Relaxed structures from a DFT study of the gas-phase addition OsO4 + HCHO → OsO2(HCOO)(OH)

They can include metastable forms and fragments. Learned potentials proposed many of the starting structures.

A free molecule (1 C, 2 H, 5 O and 1 Os atoms, singlet), relaxed in ωB97X-D3(BJ):
9
pbc="F F F"
Os -0.676 -0.329 -0.897
O 0.865 -0.566 -1.951
H 1.649 -0.347 -1.417
O -1.36 -1.818 -0.55
O -1.538 0.998 -1.445
O -0.922 0.567 1.956
C 0.227 0.533 1.626
H 1.085 0.794 2.278
O 0.671 0.167 0.4
